Relaxed structures from a DFT study of Al on Si's site at the C core of the Lomer edge dislocation in SiC (F-43m)

They can include metastable forms and reference structures, such as a clean host or a free molecule. Learned potentials proposed many of the starting structures, and made any amorphous part.

The defect in the dipole's cell (AlC280Si279, charge -1), relaxed in r2SCAN:
560
Lattice="15.3561 -15.482 -1.5404 15.3562 15.482 1.5401 0 0 12.3218" pbc="T T T"
Si 15.31 -13.82 -0.001
C 16.97 -12.723 0
C 13.916 -12.65 0
Si 15.749 -9.395 0.001
Si 18.829 -9.442 0
Si 12.737 -9.321 0
Si 9.73 -9.208 0.001
C 20.433 -8.354 0
C 14.277 -8.264 0
C 17.316 -8.302 0.001
C 8.188 -8.194 0.001
C 11.271 -8.206 0.001
Si 6.649 -5.163 0
Si 9.726 -5.163 0
Si 12.735 -5.073 0
Si 15.733 -4.988 0
Si 18.824 -4.946 0
Si 21.969 -4.883 0.004
Si 25.121 -4.886 0.004
C 8.187 -4.178 0
C 5.178 -4.06 0
C 11.197 -4.059 0
C 14.164 -3.906 0
C 17.215 -3.859 0
C 20.341 -3.791 0
C 26.754 -3.809 0.009
C 23.536 -3.712 0.008
Si 7.037 -1.041 0
Si 9.336 -1.041 0
Si 4.176 -0.678 0
Si 12.197 -0.678 0
Si 1.121 -0.582 -0.001
Si 15.25 -0.583 0
Si 18.357 -0.514 -0.001
Si 28.722 -0.515 -0.005
Si 21.556 -0.365 -0.004
Si 25.516 -0.39 -0.006
C 15.066 -14.905 1.54
Si 14.072 -11.566 1.54
Si 17.122 -11.632 1.54
C 18.761 -10.561 1.54
C 15.665 -10.488 1.54
C 12.676 -10.374 1.54
Si 8.188 -7.183 1.54
Si 11.273 -7.187 1.54
Si 14.287 -7.196 1.54
Si 17.327 -7.191 1.54
Si 20.436 -7.206 1.541
Si 23.544 -7.212 1.541
C 6.641 -6.176 1.54
C 9.735 -6.175 1.54
C 12.778 -6.117 1.54
C 15.788 -6.081 1.54
C 18.868 -6.074 1.54
C 21.986 -6.043 1.542
Si 8.187 -3.176 1.54
Si 5.249 -3.017 1.54
Si 11.124 -3.018 1.541
Si 14.041 -2.822 1.54
Si 17.098 -2.758 1.54
Si 20.261 -2.666 1.539
Si 26.826 -2.671 1.541
Si 23.549 -2.545 1.541
C 6.771 -2.05 1.54
C 9.603 -2.05 1.541
C 3.929 -1.759 1.54
C 12.444 -1.759 1.54
C 15.463 -1.67 1.54
C 18.559 -1.611 1.54
C 28.525 -1.612 1.54
C 21.772 -1.481 1.54
Si 6.235 1.434 1.54
Si 10.139 1.435 1.54
Si 3.046 1.598 1.54
Si 13.327 1.598 1.54
Si 16.418 1.662 1.54
Si 19.44 1.759 1.54
Si 27.645 1.754 1.535
Si 22.256 2.085 1.539
Si 24.833 2.08 1.535
C 8.189 2.408 1.54
C 4.781 2.655 1.54
C 11.594 2.654 1.54
C 14.761 2.757 1.54
C 17.814 2.831 1.54
C 20.7 3.05 1.541
C 26.385 3.048 1.54
C 23.544 3.322 1.541
Si 6.623 5.945 1.54
Si 9.753 5.944 1.54
Si 12.903 6.038 1.54
Si 15.983 6.085 1.54
Si 18.993 6.164 1.541
Si 22.002 6.276 1.542
C 8.188 7.107 1.541
C 11.3 7.125 1.541
C 14.417 7.176 1.54
C 17.453 7.219 1.541
C 20.459 7.277 1.542
Si 18.995 10.411 1.54
Si 12.91 10.529 1.544
Si 15.996 10.495 1.54
C 14.515 11.621 1.54
C 17.566 11.575 1.54
C 25.313 -1.484 1.553
Si 15.31 -13.82 3.082
C 16.97 -12.723 3.081
C 13.916 -12.65 3.08
Si 15.749 -9.395 3.079
Si 18.829 -9.443 3.08
Si 12.737 -9.321 3.081
Si 9.73 -9.209 3.08
C 20.432 -8.356 3.08
C 14.277 -8.264 3.08
C 17.316 -8.302 3.08
C 8.188 -8.194 3.08
C 11.271 -8.206 3.08
Si 6.648 -5.162 3.081
Si 9.726 -5.163 3.081
Si 12.735 -5.073 3.081
Si 15.733 -4.988 3.081
Si 18.824 -4.947 3.08
Si 21.968 -4.884 3.08
Si 25.121 -4.885 3.08
C 8.187 -4.178 3.081
C 5.178 -4.059 3.081
C 11.196 -4.059 3.081
C 14.164 -3.906 3.081
C 17.215 -3.86 3.081
C 20.341 -3.791 3.08
C 26.748 -3.798 3.08
C 23.542 -3.701 3.08
Si 7.037 -1.041 3.08
Si 9.336 -1.041 3.081
Si 4.175 -0.678 3.081
Si 12.197 -0.678 3.081
Si 1.121 -0.582 3.081
Si 15.25 -0.583 3.081
Si 18.357 -0.515 3.081
Si 28.725 -0.517 3.08
Si 21.555 -0.366 3.081
Si 25.532 -0.37 3.081
C 5.898 0.376 3.08
C 10.476 0.376 3.081
C 2.799 0.515 3.081
C 13.575 0.515 3.08
C 16.663 0.577 3.081
C 19.76 0.675 3.081
C 27.325 0.674 3.08
C 22.725 1.069 3.081
C 24.363 1.069 3.08
Si 8.188 3.576 3.08
Si 4.908 3.761 3.08
Si 11.467 3.76 3.08
Si 14.608 3.85 3.08
Si 17.658 3.918 3.08
Si 20.61 4.1 3.08
Si 26.477 4.096 3.08
Si 23.545 4.284 3.08
C 6.597 4.781 3.08
C 9.779 4.78 3.08
C 12.971 4.919 3.08
C 16.067 4.992 3.08
C 19.054 5.109 3.081
C 22.014 5.27 3.08
C 25.074 5.27 3.08
Si 11.297 8.274 3.082
Si 14.406 8.287 3.082
Si 17.442 8.288 3.081
Si 20.457 8.297 3.081
C 9.743 9.437 3.083
C 12.867 9.399 3.083
C 15.942 9.4 3.081
C 18.952 9.365 3.081
Si 14.629 12.724 3.08
Si 17.687 12.661 3.08
C 16.265 13.812 3.08
C 15.068 -14.903 4.622
Si 14.078 -11.56 4.619
Si 17.125 -11.63 4.621
C 18.763 -10.56 4.62
C 15.669 -10.484 4.618
C 12.677 -10.373 4.62
Si 8.188 -7.185 4.621
Si 11.272 -7.189 4.621
Si 14.287 -7.197 4.621
Si 17.327 -7.191 4.62
Si 20.436 -7.206 4.62
Si 23.544 -7.211 4.62
C 6.641 -6.177 4.621
C 9.734 -6.177 4.621
C 12.777 -6.118 4.621
C 15.788 -6.082 4.621
C 18.868 -6.074 4.621
C 21.986 -6.043 4.619
Si 8.187 -3.176 4.621
Si 5.249 -3.018 4.621
Si 11.124 -3.018 4.621
Si 14.041 -2.822 4.621
Si 17.098 -2.758 4.621
Si 20.261 -2.666 4.622
Si 26.826 -2.671 4.62
Si 23.549 -2.545 4.62
C 6.771 -2.05 4.621
C 9.603 -2.05 4.621
C 3.929 -1.759 4.621
C 12.444 -1.759 4.621
C 15.463 -1.67 4.621
C 18.559 -1.611 4.621
C 28.525 -1.612 4.621
C 21.772 -1.481 4.621
C 25.313 -1.484 4.608
Si 6.235 1.435 4.621
Si 10.139 1.435 4.621
Si 3.046 1.598 4.621
Si 13.327 1.598 4.621
Si 16.418 1.662 4.621
Si 19.44 1.759 4.621
Si 27.645 1.754 4.626
Si 22.256 2.085 4.623
Si 24.833 2.08 4.626
C 8.189 2.408 4.621
C 4.781 2.655 4.621
C 11.594 2.654 4.621
C 14.761 2.757 4.621
C 17.814 2.831 4.621
C 20.701 3.05 4.62
C 26.385 3.048 4.62
C 23.544 3.322 4.62
Si 6.622 5.943 4.621
Si 9.753 5.943 4.621
Si 12.904 6.037 4.621
Si 15.984 6.084 4.621
Si 18.993 6.164 4.62
Si 22.002 6.276 4.619
C 8.187 7.105 4.621
C 11.3 7.123 4.621
C 14.419 7.173 4.621
C 17.454 7.218 4.62
C 20.46 7.277 4.619
Si 18.995 10.411 4.621
Si 12.909 10.53 4.621
Si 15.997 10.494 4.621
C 14.515 11.621 4.621
C 17.566 11.576 4.621
Si 15.317 -13.815 6.162
C 16.976 -12.72 6.161
C 13.93 -12.636 6.154
Si 15.75 -9.395 6.16
Si 18.83 -9.442 6.161
Si 12.737 -9.322 6.161
Si 9.729 -9.212 6.161
C 20.433 -8.354 6.161
C 14.277 -8.264 6.161
C 17.316 -8.302 6.161
C 8.187 -8.196 6.161
C 11.27 -8.208 6.161
Si 6.649 -5.163 6.161
Si 9.726 -5.164 6.161
Si 12.735 -5.073 6.161
Si 15.733 -4.989 6.161
Si 18.824 -4.946 6.161
Si 21.97 -4.883 6.157
Si 25.121 -4.886 6.157
C 8.187 -4.178 6.161
C 5.178 -4.06 6.161
C 11.197 -4.06 6.161
C 14.164 -3.906 6.161
C 17.215 -3.86 6.161
C 20.341 -3.791 6.161
C 26.754 -3.809 6.152
C 23.536 -3.712 6.153
Si 7.037 -1.041 6.161
Si 9.336 -1.041 6.161
Si 4.176 -0.678 6.161
Si 12.197 -0.678 6.161
Si 1.121 -0.582 6.163
Si 15.25 -0.582 6.161
Si 18.357 -0.514 6.162
Si 28.722 -0.514 6.166
Si 21.556 -0.365 6.165
Si 25.516 -0.39 6.168
C 5.899 0.376 6.161
C 10.476 0.376 6.161
C 2.8 0.516 6.162
C 13.574 0.515 6.161
C 16.662 0.577 6.161
C 19.758 0.676 6.161
C 27.326 0.677 6.165
C 22.723 1.072 6.163
C 24.362 1.067 6.162
Si 8.189 3.576 6.161
Si 4.909 3.761 6.161
Si 11.467 3.76 6.161
Si 14.607 3.85 6.161
Si 17.657 3.919 6.161
Si 20.607 4.104 6.159
Si 26.476 4.095 6.164
Si 23.543 4.289 6.158
C 6.598 4.781 6.161
C 9.779 4.78 6.161
C 12.971 4.919 6.161
C 16.066 4.992 6.161
C 19.051 5.111 6.159
C 22.011 5.274 6.157
C 25.074 5.272 6.158
Si 11.297 8.274 6.16
Si 14.406 8.286 6.16
Si 17.443 8.287 6.161
Si 20.458 8.295 6.161
C 9.743 9.437 6.159
C 12.867 9.399 6.159
C 15.943 9.399 6.161
C 18.953 9.364 6.161
Si 14.629 12.724 6.162
Si 17.687 12.661 6.161
C 16.265 13.812 6.161
C 25.285 -1.551 7.631
C 15.091 -14.901 7.701
Si 14.079 -11.56 7.701
Si 17.127 -11.629 7.701
C 18.764 -10.559 7.701
C 15.67 -10.484 7.701
C 12.678 -10.374 7.701
Si 8.187 -7.186 7.701
Si 11.272 -7.189 7.701
Si 14.288 -7.197 7.701
Si 17.328 -7.191 7.701
Si 20.438 -7.203 7.701
Si 23.545 -7.208 7.701
C 6.641 -6.177 7.701
C 9.734 -6.177 7.701
C 12.778 -6.119 7.701
C 15.788 -6.082 7.701
C 18.869 -6.074 7.701
C 21.989 -6.039 7.701
Si 8.187 -3.176 7.701
Si 5.25 -3.018 7.701
Si 11.124 -3.018 7.701
Si 14.041 -2.822 7.701
Si 17.099 -2.757 7.701
Si 20.266 -2.662 7.702
Si 26.804 -2.672 7.69
Si 23.576 -2.543 7.688
C 6.771 -2.051 7.701
C 9.603 -2.05 7.701
C 3.93 -1.76 7.701
C 12.444 -1.759 7.701
C 15.463 -1.67 7.701
C 18.559 -1.61 7.702
C 28.521 -1.61 7.703
C 21.775 -1.479 7.701
Si 6.237 1.435 7.701
Si 10.138 1.435 7.702
Si 3.051 1.599 7.702
Si 13.326 1.598 7.701
Si 16.416 1.663 7.702
Si 19.437 1.762 7.702
Si 27.664 1.769 7.711
Si 22.249 2.098 7.7
Si 24.824 2.076 7.72
C 8.19 2.408 7.701
C 4.785 2.656 7.701
C 11.594 2.654 7.702
C 14.76 2.757 7.701
C 17.811 2.832 7.701
C 26.385 3.048 7.7
C 20.692 3.058 7.696
C 23.54 3.331 7.691
Si 6.624 5.945 7.701
Si 9.753 5.944 7.701
Si 12.903 6.039 7.701
Si 15.983 6.085 7.701
Si 18.993 6.163 7.701
Si 22.002 6.272 7.701
C 8.188 7.107 7.701
C 11.3 7.125 7.701
C 14.417 7.176 7.702
C 17.453 7.218 7.701
C 20.46 7.275 7.701
Si 18.995 10.41 7.701
Si 12.909 10.528 7.698
Si 15.996 10.494 7.702
C 14.515 11.621 7.701
C 17.567 11.575 7.701
Si 15.317 -13.816 9.24
C 16.976 -12.721 9.242
C 13.929 -12.637 9.248
Si 15.75 -9.395 9.242
Si 18.831 -9.441 9.242
Si 12.737 -9.322 9.241
Si 9.729 -9.212 9.241
C 20.434 -8.353 9.242
C 14.277 -8.264 9.242
C 17.317 -8.302 9.242
C 8.187 -8.195 9.242
C 11.27 -8.208 9.242
Si 6.649 -5.163 9.241
Si 9.726 -5.163 9.241
Si 12.735 -5.073 9.241
Si 15.733 -4.988 9.241
Si 18.826 -4.945 9.241
Si 21.975 -4.876 9.241
Si 25.12 -4.88 9.241
C 8.187 -4.178 9.241
C 5.178 -4.06 9.241
C 11.197 -4.06 9.241
C 14.164 -3.906 9.241
C 17.216 -3.86 9.241
C 20.343 -3.79 9.241
C 26.742 -3.796 9.241
C 23.548 -3.699 9.241
Si 7.039 -1.042 9.241
Si 9.337 -1.042 9.242
Si 4.181 -0.678 9.242
Si 12.196 -0.678 9.241
Si 1.132 -0.58 9.241
Si 15.249 -0.582 9.241
Si 18.356 -0.513 9.241
Si 28.736 -0.498 9.241
Si 21.558 -0.356 9.241
Al 25.552 -0.38 9.242
C 5.902 0.376 9.241
C 10.476 0.376 9.242
C 2.809 0.516 9.242
C 13.573 0.515 9.242
C 16.66 0.578 9.242
C 19.753 0.679 9.242
C 27.409 0.734 9.241
C 22.7 1.099 9.242
C 24.317 1.111 9.241
Si 8.189 3.577 9.242
Si 4.91 3.762 9.242
Si 11.467 3.761 9.242
Si 14.607 3.85 9.242
Si 17.656 3.919 9.242
Si 20.607 4.102 9.241
Si 26.477 4.093 9.241
Si 23.544 4.28 9.241
C 6.599 4.782 9.242
C 9.779 4.781 9.242
C 12.97 4.92 9.242
C 16.065 4.993 9.242
C 19.051 5.111 9.241
C 22.013 5.27 9.241
C 25.073 5.268 9.241
Si 11.296 8.278 9.241
Si 14.404 8.29 9.242
Si 17.442 8.287 9.242
Si 20.458 8.294 9.241
C 9.743 9.44 9.241
C 12.864 9.404 9.241
C 15.942 9.4 9.242
C 18.953 9.363 9.241
Si 14.624 12.727 9.242
Si 17.687 12.661 9.241
C 16.266 13.812 9.242
C 15.067 -14.903 10.78
Si 14.078 -11.56 10.783
Si 17.125 -11.63 10.782
C 18.763 -10.559 10.782
C 15.669 -10.484 10.784
C 12.677 -10.373 10.782
Si 8.188 -7.185 10.782
Si 11.272 -7.189 10.781
Si 14.288 -7.197 10.782
Si 17.328 -7.191 10.782
Si 20.438 -7.203 10.781
Si 23.545 -7.208 10.782
C 6.641 -6.177 10.782
C 9.734 -6.177 10.782
C 12.778 -6.118 10.782
C 15.788 -6.082 10.782
C 18.869 -6.074 10.782
C 21.989 -6.038 10.782
Si 8.187 -3.176 10.782
Si 5.249 -3.018 10.782
Si 11.124 -3.018 10.782
Si 14.041 -2.822 10.782
Si 17.099 -2.757 10.781
Si 20.266 -2.662 10.781
Si 26.803 -2.672 10.793
Si 23.575 -2.544 10.794
C 6.771 -2.05 10.781
C 9.603 -2.05 10.782
C 3.93 -1.759 10.782
C 12.444 -1.759 10.782
C 15.463 -1.67 10.782
C 18.559 -1.61 10.781
C 28.521 -1.61 10.78
C 21.775 -1.479 10.782
Si 6.237 1.435 10.782
Si 10.138 1.435 10.782
Si 3.05 1.599 10.781
Si 13.326 1.598 10.782
Si 16.416 1.663 10.782
Si 19.437 1.762 10.781
Si 27.663 1.768 10.772
Si 22.248 2.098 10.783
Si 24.824 2.076 10.763
C 8.19 2.408 10.782
C 4.784 2.656 10.782
C 11.594 2.654 10.782
C 14.76 2.757 10.782
C 17.811 2.832 10.782
C 26.384 3.048 10.782
C 20.692 3.058 10.786
C 23.539 3.331 10.792
Si 6.624 5.945 10.782
Si 9.753 5.945 10.782
Si 12.902 6.039 10.782
Si 15.982 6.086 10.782
Si 18.992 6.163 10.782
Si 22.002 6.272 10.782
C 8.188 7.108 10.782
C 11.299 7.126 10.782
C 14.417 7.176 10.782
C 17.453 7.218 10.782
C 20.46 7.275 10.782
Si 18.994 10.41 10.782
Si 12.904 10.537 10.782
Si 15.995 10.495 10.782
C 14.513 11.622 10.782
C 17.566 11.575 10.782
C 25.285 -1.551 10.851
C 5.899 0.376 12.322
C 10.476 0.376 12.322
C 2.8 0.516 12.322
C 13.574 0.515 12.322
C 16.662 0.577 12.322
C 19.758 0.676 12.322
C 27.325 0.676 12.317
C 22.722 1.072 12.32
C 24.361 1.066 12.32
Si 8.189 3.577 12.322
Si 4.909 3.762 12.322
Si 11.467 3.761 12.322
Si 14.607 3.85 12.322
Si 17.657 3.919 12.322
Si 20.607 4.104 12.324
Si 26.476 4.095 12.318
Si 23.542 4.289 12.325
C 6.598 4.782 12.322
C 9.779 4.781 12.322
C 12.97 4.92 12.322
C 16.065 4.993 12.322
C 19.051 5.111 12.324
C 22.011 5.274 12.326
C 25.074 5.272 12.324
Si 11.296 8.278 12.322
Si 14.404 8.29 12.322
Si 17.442 8.287 12.322
Si 20.458 8.295 12.322
C 9.743 9.44 12.323
C 12.864 9.404 12.322
C 15.942 9.4 12.322
C 18.953 9.364 12.322
Si 14.624 12.728 12.321
Si 17.687 12.661 12.322
C 16.266 13.812 12.321
